Relaxed structures: Ti8CoPd3

In Ti8CoPd3, every Ti atom was replaced by Zr, Hf or Ta. Each began in the structure of Ti8CoPd3, and the atoms and the lattice relaxed within its symmetry.

Zr8CoPd3 (P4/mmm), held on the lattice of Ti8CoPd3, relaxed in PBEsol (VASP):
{"group": "P4/mmm", "cell": {"a": 3.032, "c": 19.683}, "sites": [["Co", "1a", 0, 0, 0], ["Pd", "1b", 0, 0, 0.5], ["Pd", "2h", 0.5, 0.5, 0.2442], ["Zr", "2g", 0, 0, 0.163], ["Zr", "2g", 0, 0, 0.3252], ["Zr", "2h", 0.5, 0.5, 0.0711], ["Zr", "2h", 0.5, 0.5, 0.4188]]}
